Relaxed point defects in Ca6N3HI2 (P-3m1)

Each is one defect in a periodic cell, named by the atoms that it adds and removes. Nearby atoms may have rearranged, and its site needn't be the most stable one. Unless it was free, the lattice is the bulk crystal's, which may come from another functional.

One interstitial Ca atom (Ca43H7I14N21, charge +1, atomic moments summing to 0.3 μB), loosely relaxed in r2SCAN:
85
Lattice="-7.4736 -6.4723 0 1.8684 -9.7084 0 -3.7368 0 20.3022" pbc="T T T"
Ca -5.595 -14.023 1.174
Ca -3.725 -10.799 1.17
Ca 0.014 -10.795 1.177
Ca -5.593 -7.558 1.169
Ca -1.853 -7.553 1.166
Ca -3.722 -4.319 1.169
Ca 0.022 -4.315 1.172
I -5.576 -11.872 3.646
I -3.699 -8.673 3.617
I 0.012 -8.65 3.634
I -5.604 -5.421 3.636
I -1.824 -5.394 3.615
I -1.839 -11.882 3.651
I -7.43 -8.639 3.658
Ca -3.685 -6.505 5.883
Ca -3.704 -13.012 6.042
Ca -1.816 -9.784 6.02
Ca -5.539 -9.708 6.036
Ca -0.001 -6.485 6.011
Ca -1.788 -3.23 6.044
Ca -7.493 -6.465 6.057
N -5.716 -13.999 7.224
N -3.658 -10.942 7.211
N -7.34 -10.71 7.217
N -1.824 -1.107 7.247
N -1.951 -7.581 7.282
N -5.5 -7.478 7.408
N -3.612 -4.453 7.411
Ca -5.563 -11.876 8.465
Ca -0.141 -8.625 8.521
Ca -7.374 -8.542 8.517
Ca -3.623 -2.293 8.509
Ca -3.602 -9.17 8.581
Ca -3.708 -6.492 8.584
Ca -6.07 -5.197 8.638
Ca -1.383 -5.149 8.589
H -1.853 -10.06 10.022
H -5.488 -9.844 10.042
H -1.624 -3.204 10.035
H -3.914 -12.874 10.062
H -7.237 -12.741 10.056
H -7.7 -6.338 10.057
H -4.787 -5.886 10.351
Ca -5.623 -13.985 11.849
Ca -7.468 -10.781 11.818
Ca -3.763 -10.796 11.827
Ca -9.356 -7.538 11.788
Ca -5.597 -7.476 11.846
Ca -3.828 -4.35 11.847
Ca -1.885 -7.524 11.876
N -7.489 -15.089 12.994
N -5.623 -11.848 13.043
N -7.487 -8.612 12.969
N -3.75 -8.613 13.026
N -1.887 -5.374 13.017
N -3.755 -2.149 12.989
N -5.639 -5.367 13.123
Ca -7.484 -12.925 14.241
Ca -9.36 -9.691 14.198
Ca -5.618 -9.68 14.221
Ca -1.882 -9.709 14.219
Ca -7.501 -6.46 14.232
Ca -3.752 -6.455 14.271
Ca -5.622 -3.215 14.26
I -7.47 -10.776 16.639
I -9.346 -7.542 16.644
I -3.743 -10.783 16.656
I -1.87 -7.553 16.658
I -5.617 -7.546 16.662
I -7.472 -4.311 16.666
I -3.751 -4.297 16.664
Ca -9.332 -11.868 19.068
Ca -5.6 -11.866 19.074
Ca -7.467 -8.636 19.075
Ca -3.729 -8.633 19.077
Ca -9.335 -5.396 19.075
Ca -5.595 -5.395 19.077
Ca -3.73 -2.157 19.075
N -7.464 -12.949 20.294
N -9.331 -9.714 20.292
N -5.593 -9.714 20.297
N -11.2 -6.476 20.296
N -7.465 -6.477 20.293
N -3.722 -6.473 20.293
N -5.593 -3.238 20.294

N in place of one H atom (Ca42H6I14N22, charge -2), relaxed in r2SCAN:
84
Lattice="-7.4736 -6.4723 0 1.8684 -9.7084 0 -3.7368 0 20.3022" pbc="T T T"
N -7.47 -6.471 0
N 0.004 -6.473 -0.002
N -1.865 -3.237 -0.001
Ca -5.6 -14.019 1.214
Ca -3.734 -10.788 1.216
Ca 0.002 -10.788 1.212
Ca -5.601 -7.552 1.212
Ca -1.866 -7.553 1.213
Ca -3.73 -4.313 1.213
Ca 0.008 -4.318 1.214
I -5.603 -11.866 3.641
I -1.862 -11.87 3.64
I -7.466 -8.635 3.629
I -3.737 -8.624 3.641
I 0.004 -8.623 3.631
I -5.598 -5.395 3.631
I -1.863 -5.391 3.636
Ca -7.472 -6.474 6.107
Ca -3.721 -12.964 6.166
Ca -5.626 -9.712 6.166
Ca -1.857 -9.686 6.164
Ca -0.016 -6.502 6.165
Ca -3.751 -6.448 6.164
Ca -1.835 -3.237 6.165
N -5.6 -14.01 7.256
N -7.464 -10.83 7.316
N -3.735 -10.788 7.333
N -5.593 -7.562 7.255
N -1.909 -7.536 7.311
N -3.703 -4.287 7.316
N -1.88 -1.08 7.253
Ca -5.613 -11.861 8.539
Ca -3.719 -8.622 8.539
Ca -3.73 -2.174 8.538
Ca -7.31 -15.197 8.645
Ca -7.469 -8.449 8.64
Ca -5.759 -5.484 8.64
Ca -1.864 -5.395 8.553
H -7.488 -12.885 10.149
H -3.69 -12.899 10.15
H -5.582 -9.769 10.15
H -1.926 -9.695 10.147
N -7.469 -6.474 10.149
H -3.671 -6.491 10.15
H -1.907 -3.283 10.149
Ca -5.603 -14.207 11.656
Ca -3.733 -10.788 11.746
Ca -9.179 -7.462 11.656
Ca -5.756 -7.46 11.654
Ca -7.458 -10.794 11.76
Ca -1.877 -7.559 11.759
Ca -3.734 -4.3 11.76
N -7.478 -15.094 13.044
N -5.606 -11.826 12.981
N -7.471 -8.644 13.042
N -3.689 -8.645 12.987
N -5.587 -5.394 13.045
N -1.862 -5.395 12.968
N -3.763 -2.188 12.982
Ca -7.443 -12.944 14.132
Ca -9.348 -9.689 14.132
Ca -5.582 -9.682 14.132
Ca -1.846 -9.737 14.134
Ca -3.741 -6.495 14.133
Ca -5.63 -3.237 14.133
Ca -7.466 -6.473 14.191
I -7.47 -10.79 16.651
I -3.74 -10.784 16.663
I -9.339 -7.554 16.668
I -5.594 -7.554 16.667
I -1.867 -7.549 16.659
I -7.478 -4.317 16.668
I -3.731 -4.319 16.656
Ca -9.339 -11.866 19.08
Ca -5.606 -11.865 19.083
Ca -7.473 -8.633 19.084
Ca -3.731 -8.631 19.086
Ca -9.341 -5.394 19.086
Ca -5.602 -5.394 19.087
Ca -3.739 -2.159 19.085
N -7.47 -12.945 20.299
N -9.34 -9.709 20.299
N -5.603 -9.71 20.298
N -7.471 -6.474 20.299

N in place of one H atom (Ca42H6I14N22, charge -1, atomic moments summing to 0.7 μB), relaxed in r2SCAN:
84
Lattice="-7.4736 -6.4723 0 1.8684 -9.7084 0 -3.7368 0 20.3022" pbc="T T T"
N -5.601 -9.709 -0.002
N -7.47 -6.473 -0.001
N -3.733 -6.474 -0.002
N -1.864 -3.237 -0.002
Ca -5.6 -14.021 1.21
Ca -3.733 -10.79 1.212
Ca 0.003 -10.788 1.209
Ca -5.6 -7.552 1.209
Ca -1.863 -7.553 1.209
Ca -3.728 -4.315 1.21
Ca 0.008 -4.316 1.211
I -7.465 -8.631 3.643
I -0.003 -8.628 3.644
I -5.598 -5.399 3.645
I -1.86 -5.399 3.649
I -5.601 -11.864 3.655
I -1.865 -11.859 3.651
I -3.728 -8.636 3.652
Ca -7.473 -6.475 6.129
Ca -3.724 -12.961 6.153
Ca -5.621 -9.708 6.155
Ca -1.859 -9.694 6.153
Ca -3.737 -6.46 6.158
Ca -0.01 -6.482 6.159
Ca -1.854 -3.24 6.159
N -5.601 -14.021 7.295
N -7.469 -10.803 7.343
N -3.736 -10.789 7.332
N -5.6 -7.551 7.3
N -1.883 -7.547 7.339
N -3.721 -4.304 7.344
N -1.87 -1.077 7.298
Ca -5.606 -11.863 8.545
Ca -3.724 -8.631 8.546
Ca -3.736 -2.166 8.545
Ca -7.384 -15.152 8.619
Ca -7.469 -8.535 8.614
Ca -5.686 -5.437 8.617
Ca -1.863 -5.396 8.564
H -7.492 -12.889 10.149
H -5.579 -9.766 10.149
H -1.924 -9.702 10.145
N -7.471 -6.474 10.149
H -3.672 -6.482 10.149
H -1.901 -3.283 10.146
H -3.698 -12.898 10.151
Ca -5.605 -14.12 11.682
Ca -3.733 -10.785 11.733
Ca -9.257 -7.508 11.683
Ca -5.686 -7.502 11.679
Ca -7.467 -10.791 11.754
Ca -1.877 -7.554 11.754
Ca -3.728 -4.308 11.752
N -7.472 -15.102 12.998
N -5.601 -11.852 12.951
N -7.469 -8.632 13.001
N -3.717 -8.637 12.962
N -5.597 -5.394 12.998
N -1.862 -5.396 12.967
N -3.746 -2.17 12.955
Ca -7.447 -12.944 14.143
Ca -9.345 -9.694 14.143
Ca -5.59 -9.703 14.14
Ca -1.86 -9.723 14.141
Ca -3.742 -6.488 14.144
Ca -5.613 -3.233 14.141
Ca -7.467 -6.47 14.167
I -7.467 -10.787 16.644
I -1.868 -7.551 16.646
I -3.73 -4.318 16.647
I -3.734 -10.792 16.65
I -9.337 -7.556 16.654
I -5.604 -7.549 16.653
I -7.472 -4.312 16.651
Ca -9.338 -11.865 19.086
Ca -5.605 -11.867 19.087
Ca -7.472 -8.632 19.087
Ca -3.734 -8.632 19.089
Ca -9.339 -5.396 19.088
Ca -5.602 -5.394 19.089
Ca -3.735 -2.16 19.088
N -7.469 -12.947 20.3
N -5.603 -9.711 20.3
N -3.732 -6.472 20.299

N in place of one Ca atom (Ca41H7I14N22, charge +1), loosely relaxed in r2SCAN:
84
Lattice="-7.4736 -6.4723 0 1.8684 -9.7084 0 -3.7368 0 20.3022" pbc="T T T"
Ca -5.625 -14.012 1.204
Ca -3.754 -10.773 1.209
Ca -0.015 -10.777 1.208
Ca -5.63 -7.536 1.214
Ca -1.884 -7.531 1.219
Ca -3.752 -4.298 1.216
Ca -0.023 -4.296 1.207
I -5.608 -11.853 3.645
I -1.867 -11.864 3.644
I -7.466 -8.631 3.645
I -3.741 -8.626 3.649
I 0.004 -8.625 3.649
I -5.601 -5.392 3.649
I -1.867 -5.387 3.651
Ca -3.73 -12.952 6.09
Ca -5.581 -9.725 6.091
Ca -1.837 -9.712 6.089
Ca -7.453 -6.472 6.098
Ca -3.724 -6.47 6.08
Ca 0.031 -6.483 6.095
Ca -1.845 -3.247 6.072
N -5.58 -14.032 7.339
N -7.442 -10.8 7.293
N -3.713 -10.787 7.32
N -5.572 -7.552 7.319
N -1.84 -7.566 7.297
N -3.729 -4.325 7.291
N -1.839 -1.084 7.305
Ca -5.567 -11.874 8.537
Ca -7.447 -8.638 8.479
Ca -3.698 -8.611 8.466
Ca 0.035 -8.638 8.533
Ca -5.595 -5.39 8.527
Ca -1.834 -5.408 8.476
Ca -3.714 -2.2 8.464
H -7.481 -6.85 10.143
H -5.296 -3.03 10.133
H -7.818 -12.762 10.156
H -3.702 -6.505 10.178
H -1.806 -3.27 10.193
H -5.501 -9.909 10.277
H -1.678 -9.611 10.285
Ca -3.488 -10.718 11.577
Ca -9.229 -7.748 11.61
Ca -7.582 -10.894 11.731
Ca -5.55 -7.553 11.682
Ca -1.865 -7.387 11.731
Ca -3.766 -4.357 11.716
N -7.452 -8.664 12.945
N -3.697 -2.083 12.9
N -7.241 -14.5 13.005
N -6.046 -12.465 12.989
N -3.667 -8.745 12.977
N -5.328 -5.599 13.002
N -1.913 -5.326 13.04
N -6.121 -13.787 13.149
Ca -7.344 -6.292 13.991
Ca -5.747 -3.485 13.98
Ca -1.967 -9.814 14.237
Ca -9.406 -9.633 14.191
Ca -5.617 -9.527 14.214
Ca -3.714 -6.507 14.248
Ca -7.857 -12.722 14.507
I -3.813 -10.815 16.508
I -9.352 -7.48 16.553
I -5.653 -7.508 16.616
I -7.538 -4.292 16.614
I -3.777 -4.289 16.593
I -7.503 -10.699 16.694
I -1.95 -7.595 16.729
Ca -5.629 -11.859 19.106
Ca -9.378 -11.843 19.11
Ca -7.501 -8.595 19.121
Ca -3.786 -8.626 19.113
Ca -9.355 -5.38 19.112
Ca -5.631 -5.368 19.097
Ca -3.758 -2.138 19.08
N -7.495 -12.929 20.293
N -9.37 -9.685 20.29
N -5.63 -9.694 20.292
N -1.894 -9.699 20.281
N -7.493 -6.452 20.3
N -3.763 -6.458 20.29
N -5.625 -3.218 20.285

N in place of one Ca atom (Ca41H7I14N22, charge +3), loosely relaxed in r2SCAN:
84
Lattice="-7.4736 -6.4723 0 1.8684 -9.7084 0 -3.7368 0 20.3022" pbc="T T T"
N -1.892 -9.7 0.001
N -0.021 -6.459 0.002
Ca -5.619 -14.013 1.235
Ca -3.753 -10.774 1.239
Ca -0.015 -10.783 1.239
Ca -5.627 -7.538 1.24
Ca -1.885 -7.534 1.245
Ca -3.75 -4.301 1.237
Ca -0.017 -4.296 1.238
I -5.612 -5.388 3.648
I -5.61 -11.862 3.652
I -1.88 -11.859 3.657
I -7.477 -8.615 3.652
I -3.745 -8.62 3.656
I -0.007 -8.621 3.654
I -1.876 -5.392 3.652
Ca -3.739 -6.456 6.044
Ca -1.86 -3.239 6.046
Ca -3.754 -12.945 6.057
Ca -5.608 -9.72 6.058
Ca -1.854 -9.704 6.065
Ca -7.478 -6.458 6.061
Ca 0.014 -6.476 6.073
N -5.6 -14.023 7.331
N -7.46 -10.79 7.307
N -3.735 -10.776 7.324
N -1.862 -7.558 7.311
N -5.594 -7.542 7.304
N -3.746 -4.319 7.283
N -1.862 -1.073 7.306
Ca -7.469 -8.603 8.429
Ca -3.737 -8.6 8.406
Ca -1.848 -5.4 8.433
Ca -3.744 -2.203 8.419
Ca -5.587 -11.858 8.495
Ca 0.01 -8.635 8.492
Ca -5.609 -5.385 8.463
H -7.879 -12.732 10.233
H -7.489 -6.923 10.196
H -5.219 -2.997 10.188
H -3.785 -6.472 10.271
H -1.861 -3.274 10.295
H -5.554 -9.97 10.408
H -1.629 -9.562 10.425
Ca -3.441 -10.69 11.533
Ca -7.653 -10.772 11.617
Ca -9.251 -7.76 11.586
Ca -2.035 -7.373 11.629
Ca -5.616 -7.518 11.663
Ca -3.83 -4.33 11.692
N -6.981 -14.631 12.732
N -6.339 -13.63 12.7
N -5.803 -12.565 12.763
N -3.669 -8.722 12.976
N -7.452 -8.64 12.979
N -1.787 -5.418 13.039
N -3.719 -2.133 12.961
N -5.393 -5.536 13.121
Ca -9.349 -9.653 14.21
Ca -7.246 -6.483 14.178
Ca -5.447 -3.459 14.187
Ca -2.088 -9.89 14.309
Ca -5.592 -9.442 14.259
Ca -3.688 -6.511 14.261
Ca -7.826 -12.738 14.57
I -7.524 -4.289 16.401
I -3.841 -10.853 16.544
I -9.339 -7.495 16.489
I -3.72 -4.305 16.636
I -7.468 -10.695 16.653
I -1.925 -7.612 16.691
I -5.616 -7.505 16.664
Ca -9.356 -5.388 19.145
Ca -5.617 -5.373 19.145
Ca -3.752 -2.142 19.13
Ca -9.366 -11.852 19.152
Ca -5.632 -11.856 19.151
Ca -7.497 -8.601 19.158
Ca -3.77 -8.627 19.164
N -7.49 -12.936 20.291
N -9.363 -9.69 20.298
N -1.886 -9.699 20.293
N -7.491 -6.452 20.296
N -5.624 -3.22 20.287

N in place of one Ca atom (Ca41H7I14N22, charge -1, atomic moments summing to 1.2 μB), loosely relaxed in r2SCAN:
84
Lattice="-7.4736 -6.4723 0 1.8684 -9.7084 0 -3.7368 0 20.3022" pbc="T T T"
N -5.576 -9.752 0
N -7.449 -6.51 0.004
N 0.023 -6.511 0.002
N -1.849 -3.275 0.001
Ca -5.585 -14.065 1.202
Ca -3.708 -10.823 1.202
Ca 0.017 -10.824 1.2
Ca -5.58 -7.593 1.201
Ca -1.85 -7.591 1.199
Ca -3.714 -4.353 1.201
Ca 0.021 -4.354 1.201
I -5.607 -11.896 3.643
I -1.875 -11.901 3.643
I -7.472 -8.66 3.637
I -3.745 -8.661 3.643
I 0 -8.657 3.643
I -5.605 -5.422 3.641
I -1.875 -5.43 3.651
Ca -3.773 -12.96 6.13
Ca -5.634 -9.744 6.112
Ca -1.891 -9.724 6.12
Ca -7.503 -6.483 6.109
Ca -3.775 -6.491 6.106
Ca -0.023 -6.494 6.125
Ca -1.896 -3.254 6.107
N -5.639 -14.038 7.328
N -7.502 -10.812 7.289
N -3.775 -10.801 7.305
N -5.632 -7.561 7.276
N -1.904 -7.579 7.295
N -3.781 -4.332 7.287
N -1.894 -1.085 7.281
Ca -7.494 -8.622 8.504
Ca -3.783 -8.65 8.516
Ca -1.906 -5.425 8.502
Ca -3.761 -2.184 8.525
Ca -5.638 -11.887 8.585
Ca -0.002 -8.636 8.566
Ca -5.656 -5.409 8.554
H -7.792 -12.819 10.03
H -7.516 -6.744 10.031
H -5.651 -9.697 10.053
H -1.873 -9.727 10.14
H -3.845 -6.478 10.104
H -1.934 -3.235 10.058
H -5.394 -3.073 10.093
Ca -7.773 -10.631 11.554
Ca -1.845 -7.6 11.732
Ca -5.597 -7.523 11.743
Ca -3.64 -10.854 11.762
Ca -9.359 -7.467 11.769
Ca -3.812 -4.386 11.76
N -5.99 -11.496 12.631
N -3.763 -8.731 12.938
N -7.517 -8.565 12.934
N -1.834 -5.406 12.93
N -3.707 -2.241 12.986
N -7.698 -15.183 13.084
N -5.354 -5.561 13.141
N -5.167 -12.003 13.434
Ca -7.45 -13.041 14.003
Ca -7.469 -6.315 13.991
Ca -5.647 -9.566 14.148
Ca -1.912 -9.795 14.224
Ca -9.298 -9.708 14.15
Ca -3.612 -6.589 14.193
Ca -5.327 -3.497 14.303
I -7.421 -10.855 16.55
I -9.289 -7.59 16.644
I -7.433 -4.359 16.634
I -3.715 -10.841 16.682
I -5.57 -7.589 16.659
I -1.811 -7.598 16.671
I -3.638 -4.383 16.736
Ca -9.303 -11.915 19.097
Ca -5.581 -11.909 19.076
Ca -7.453 -8.678 19.069
Ca -3.713 -8.668 19.078
Ca -9.313 -5.441 19.082
Ca -5.586 -5.433 19.085
Ca -3.709 -2.189 19.085
N -7.445 -12.986 20.297
N -5.586 -9.75 20.293
N -7.45 -6.516 20.296

N in place of one Ca atom (Ca41H7I14N22, charge -3), loosely relaxed in r2SCAN:
84
Lattice="-7.4736 -6.4723 0 1.8684 -9.7084 0 -3.7368 0 20.3022" pbc="T T T"
Ca -5.599 -14.06 1.215
Ca -3.733 -10.813 1.203
Ca 0.013 -10.812 1.217
Ca -5.611 -7.571 1.217
Ca -1.849 -7.58 1.215
Ca -3.741 -4.354 1.219
Ca -0.001 -4.324 1.224
I 0.01 -8.681 3.535
I -5.614 -5.456 3.542
I -5.602 -11.891 3.613
I -1.882 -11.884 3.614
I -3.722 -8.667 3.604
I -7.477 -8.628 3.587
I -1.857 -5.438 3.635
Ca -1.808 -9.807 6.144
Ca -5.562 -9.682 6.14
Ca -3.765 -6.569 6.142
Ca -1.947 -3.255 6.147
Ca -3.887 -13.059 6.174
Ca -7.346 -13.029 6.167
N -5.609 -14.622 6.818
N -3.727 -10.787 7.271
N -7.518 -10.707 7.291
N -1.787 -7.58 7.273
N -3.786 -4.438 7.278
N -5.346 -7.77 7.49
N -2.151 -1.293 7.493
N -5.615 -13.546 7.734
Ca 0.164 -8.77 8.279
Ca -7.511 -8.484 8.269
Ca -5.775 -5.571 8.274
Ca -3.562 -8.712 8.546
Ca -1.83 -5.443 8.477
Ca -3.903 -2.318 8.538
Ca -5.639 -11.597 8.632
H -7.476 -6.517 10.076
H -7.618 -12.754 10.304
H -5.54 -9.776 10.348
H -1.975 -9.719 10.332
H -3.601 -6.534 10.288
H -1.956 -3.343 10.307
H -5.482 -3.101 10.364
Ca -5.599 -13.981 11.629
Ca -7.511 -10.783 11.726
Ca -9.374 -7.569 11.67
Ca -5.578 -7.58 11.669
Ca -1.861 -7.537 11.713
Ca -3.737 -4.337 11.715
Ca -3.722 -10.787 11.757
N -7.462 -15.105 12.934
N -5.615 -5.407 12.937
N -5.604 -11.883 12.994
N -7.474 -8.626 12.951
N -3.738 -8.628 13.016
N -1.87 -5.394 13.038
N -3.718 -2.16 13.017
Ca -7.463 -12.955 14.13
Ca -5.609 -9.71 14.131
Ca -1.847 -9.709 14.137
Ca -7.478 -6.474 14.078
Ca -3.745 -6.477 14.138
Ca -5.604 -3.256 14.126
Ca -9.341 -9.703 14.151
I -7.469 -10.806 16.625
I -3.728 -10.803 16.621
I -9.34 -7.557 16.622
I -5.601 -7.562 16.614
I -1.863 -7.567 16.628
I -7.472 -4.339 16.612
I -3.741 -4.324 16.633
Ca -9.345 -11.89 19.084
Ca -5.599 -11.892 19.082
Ca -7.469 -8.653 19.085
Ca -3.736 -8.655 19.077
Ca -9.337 -5.416 19.078
Ca -5.603 -5.421 19.084
Ca -3.735 -2.182 19.08
N -3.733 -0.025 20.238
N -7.469 -12.961 20.256
N -9.336 -9.738 20.264
N -5.606 -9.739 20.259
N -7.47 -6.498 20.253
N -3.735 -6.494 20.257
N -5.6 -3.266 20.258

N in place of one Ca atom (Ca41H7I14N22, charge +2, atomic moments summing to 0.7 μB), loosely relaxed in r2SCAN:
84
Lattice="-7.4736 -6.4723 0 1.8684 -9.7084 0 -3.7368 0 20.3022" pbc="T T T"
Ca -5.62 -14.014 1.213
Ca -3.752 -10.776 1.217
Ca -0.014 -10.782 1.217
Ca -5.627 -7.538 1.22
Ca -1.883 -7.536 1.225
Ca -3.75 -4.301 1.221
Ca -0.019 -4.298 1.217
I -5.606 -11.857 3.646
I -7.467 -8.625 3.647
I -5.602 -5.388 3.649
I -1.88 -11.867 3.65
I -3.746 -8.624 3.651
I -0.003 -8.622 3.651
I -1.874 -5.393 3.651
Ca -3.742 -12.949 6.075
Ca -5.595 -9.721 6.075
Ca -1.845 -9.708 6.075
Ca -7.466 -6.467 6.079
Ca -3.735 -6.463 6.063
Ca 0.019 -6.48 6.08
Ca -1.852 -3.243 6.058
N -5.593 -14.028 7.335
N -7.452 -10.796 7.299
N -3.725 -10.781 7.326
N -1.852 -7.562 7.304
N -5.585 -7.548 7.316
N -3.738 -4.321 7.29
N -1.85 -1.078 7.308
Ca -3.716 -8.605 8.437
Ca -3.728 -2.199 8.441
Ca -5.583 -11.869 8.514
Ca -7.461 -8.624 8.456
Ca 0.022 -8.634 8.51
Ca -5.603 -5.388 8.498
Ca -1.841 -5.405 8.453
H -7.842 -12.745 10.191
H -7.469 -6.875 10.174
H -3.739 -6.498 10.231
H -5.256 -3.026 10.169
H -5.541 -9.932 10.344
H -1.825 -3.265 10.251
H -1.663 -9.59 10.352
Ca -3.48 -10.713 11.555
Ca -9.233 -7.727 11.606
Ca -7.604 -10.84 11.684
Ca -5.581 -7.557 11.67
Ca -1.923 -7.392 11.689
Ca -3.771 -4.334 11.696
N -7.149 -14.549 12.941
N -5.952 -12.497 12.944
N -3.72 -2.109 12.935
N -6.125 -13.769 12.957
N -3.686 -8.724 12.974
N -7.454 -8.639 12.967
N -1.873 -5.371 13.033
N -5.379 -5.544 13.069
Ca -7.323 -6.385 14.085
Ca -5.605 -3.432 14.071
Ca -9.383 -9.647 14.205
Ca -5.62 -9.497 14.242
Ca -2.026 -9.838 14.266
Ca -3.707 -6.504 14.259
Ca -7.808 -12.754 14.502
I -3.824 -10.816 16.514
I -9.351 -7.492 16.511
I -7.528 -4.283 16.541
I -5.628 -7.515 16.632
I -3.754 -4.293 16.601
I -7.497 -10.702 16.661
I -1.944 -7.59 16.695
Ca -5.629 -11.861 19.12
Ca -9.372 -11.849 19.125
Ca -7.496 -8.602 19.132
Ca -3.775 -8.627 19.132
Ca -9.352 -5.384 19.121
Ca -5.626 -5.372 19.115
Ca -3.754 -2.142 19.1
N -7.491 -12.934 20.285
N -9.365 -9.689 20.285
N -5.628 -9.7 20.289
N -1.889 -9.7 20.279
N -7.491 -6.455 20.293
N -3.759 -6.46 20.29
N -5.623 -3.22 20.281

N in place of one Ca atom (Ca41H7I14N22, charge -2, atomic moments summing to 0.6 μB), loosely relaxed in r2SCAN:
84
Lattice="-7.4736 -6.4723 0 1.8684 -9.7084 0 -3.7368 0 20.3022" pbc="T T T"
N -3.712 -12.987 0.011
N -5.582 -9.753 0.005
N -1.852 -9.754 0.006
N -7.444 -6.516 0.013
N -3.713 -6.526 0.005
N 0.024 -6.52 0.013
N -1.85 -3.282 0.017
Ca -5.585 -14.07 1.204
Ca -3.717 -10.823 1.201
Ca 0.021 -10.826 1.196
Ca -5.577 -7.596 1.205
Ca -1.851 -7.595 1.201
Ca -3.717 -4.363 1.203
Ca 0.022 -4.362 1.2
I -5.609 -11.899 3.648
I -1.863 -11.881 3.643
I -7.487 -8.657 3.64
I -3.723 -8.675 3.646
I -0.008 -8.67 3.644
I -5.618 -5.415 3.645
I -1.869 -5.423 3.649
Ca -3.772 -12.949 6.147
Ca -5.632 -9.732 6.129
Ca -1.888 -9.715 6.136
Ca -7.501 -6.474 6.122
Ca -3.771 -6.484 6.123
Ca -0.019 -6.488 6.141
Ca -1.894 -3.248 6.122
N -5.632 -14.03 7.328
N -7.5 -10.807 7.283
N -3.77 -10.791 7.298
N -1.9 -7.568 7.286
N -5.63 -7.549 7.266
N -3.779 -4.319 7.279
N -1.891 -1.08 7.267
Ca -7.489 -8.616 8.514
Ca -3.777 -8.642 8.531
Ca -1.911 -5.415 8.518
Ca -3.757 -2.168 8.544
Ca -5.637 -11.881 8.603
Ca 0.001 -8.631 8.588
Ca -5.652 -5.397 8.578
H -7.761 -12.85 9.976
H -3.562 -12.797 10.042
H -5.647 -9.651 9.991
H -7.494 -6.706 9.977
H -1.91 -3.224 10.014
H -1.83 -9.695 10.077
H -3.849 -6.484 10.065
Ca -7.721 -10.622 11.578
Ca -3.776 -10.917 11.842
Ca -1.853 -7.613 11.753
Ca -9.386 -7.485 11.774
Ca -5.591 -7.538 11.765
Ca -3.803 -4.392 11.784
N -6.02 -11.466 12.642
N -3.755 -8.716 12.944
N -7.521 -8.543 12.934
N -1.884 -5.409 12.903
N -3.662 -2.255 12.982
N -7.698 -15.196 13.062
N -5.356 -5.58 13.137
N -5.153 -12.025 13.448
Ca -7.345 -12.987 13.9
Ca -7.479 -6.307 13.965
Ca -9.295 -9.728 14.129
Ca -5.649 -9.612 14.124
Ca -1.92 -9.801 14.191
Ca -3.603 -6.588 14.186
Ca -5.375 -3.483 14.285
I -7.42 -10.855 16.593
I -3.709 -10.84 16.708
I -9.307 -7.606 16.66
I -5.571 -7.607 16.678
I -1.809 -7.614 16.696
I -7.444 -4.379 16.688
I -3.665 -4.371 16.747
Ca -9.307 -11.919 19.089
Ca -5.581 -11.915 19.074
Ca -7.453 -8.688 19.063
Ca -3.712 -8.677 19.073
Ca -9.311 -5.442 19.078
Ca -5.587 -5.439 19.081
Ca -3.717 -2.194 19.08

I in place of one N atom (Ca42H7I15N20, charge +2), relaxed in r2SCAN:
84
Lattice="-7.4736 -6.4723 0 1.8684 -9.7084 0 -3.7368 0 20.3022" pbc="T T T"
Ca 0.011 -10.775 1.143
Ca -3.751 -4.309 1.143
Ca 0.006 -4.328 1.144
Ca -5.603 -14.021 1.172
Ca -3.744 -10.781 1.162
Ca -1.865 -7.56 1.162
Ca -5.595 -7.543 1.162
I -1.798 -11.818 3.574
I -7.462 -8.705 3.571
I -1.946 -5.36 3.572
I -5.599 -11.891 3.736
I -3.741 -8.626 3.668
I 0.022 -8.604 3.731
I -5.636 -5.386 3.738
Ca -3.389 -12.75 5.939
Ca -7.476 -6.868 5.94
Ca -0.345 -6.27 5.938
Ca -5.572 -9.742 6.056
Ca -1.85 -9.662 6.056
Ca -3.784 -6.481 6.057
Ca -1.865 -3.235 6.128
N -3.726 -10.771 7.321
N -7.47 -10.748 7.317
N -5.598 -7.564 7.323
N -1.878 -7.544 7.321
N -3.711 -4.334 7.316
N -1.899 -1.094 7.315
I -5.604 -14.022 7.369
Ca -3.733 -8.628 8.522
Ca -7.507 -8.561 8.593
Ca -1.782 -5.396 8.592
Ca -3.773 -2.224 8.592
Ca -5.607 -11.422 8.706
Ca -0.375 -8.859 8.708
Ca -5.21 -5.605 8.706
H -7.484 -12.889 10.095
H -1.981 -9.776 10.11
H -5.6 -9.575 10.111
H -7.519 -6.513 10.09
H -3.612 -6.535 10.11
H -5.548 -3.247 10.092
H -1.867 -3.237 10.113
Ca -5.608 -14.02 11.781
Ca -3.709 -10.778 11.847
Ca -5.617 -7.578 11.848
Ca -1.891 -7.525 11.848
Ca -3.726 -4.29 11.849
Ca -7.501 -10.785 11.851
Ca -9.329 -7.57 11.85
N -7.476 -15.099 12.965
N -5.602 -11.861 12.965
N -7.475 -8.633 13.009
N -3.736 -8.627 13.003
N -5.605 -5.395 12.963
N -1.871 -5.387 13.01
N -3.73 -2.155 13.007
Ca -7.465 -12.948 14.219
Ca -5.601 -9.713 14.234
Ca -1.861 -9.7 14.234
Ca -7.471 -6.459 14.218
Ca -3.746 -6.466 14.233
Ca -5.614 -3.237 14.218
Ca -9.342 -9.706 14.259
I -7.473 -10.789 16.639
I -3.737 -10.784 16.635
I -5.606 -7.552 16.633
I -9.337 -7.544 16.636
I -1.868 -7.542 16.634
I -7.476 -4.315 16.629
I -3.738 -4.315 16.64
Ca -9.341 -11.869 19.064
Ca -5.607 -11.861 19.065
Ca -7.474 -8.628 19.064
Ca -3.733 -8.624 19.062
Ca -9.349 -5.391 19.064
Ca -5.609 -5.397 19.066
Ca -3.734 -2.157 19.065
N -9.335 -16.172 20.292
N -7.481 -12.941 20.291
N -9.34 -9.708 20.287
N -5.604 -9.705 20.286
N -7.475 -6.471 20.286
N -3.733 -6.479 20.291
N -5.605 -3.236 20.279
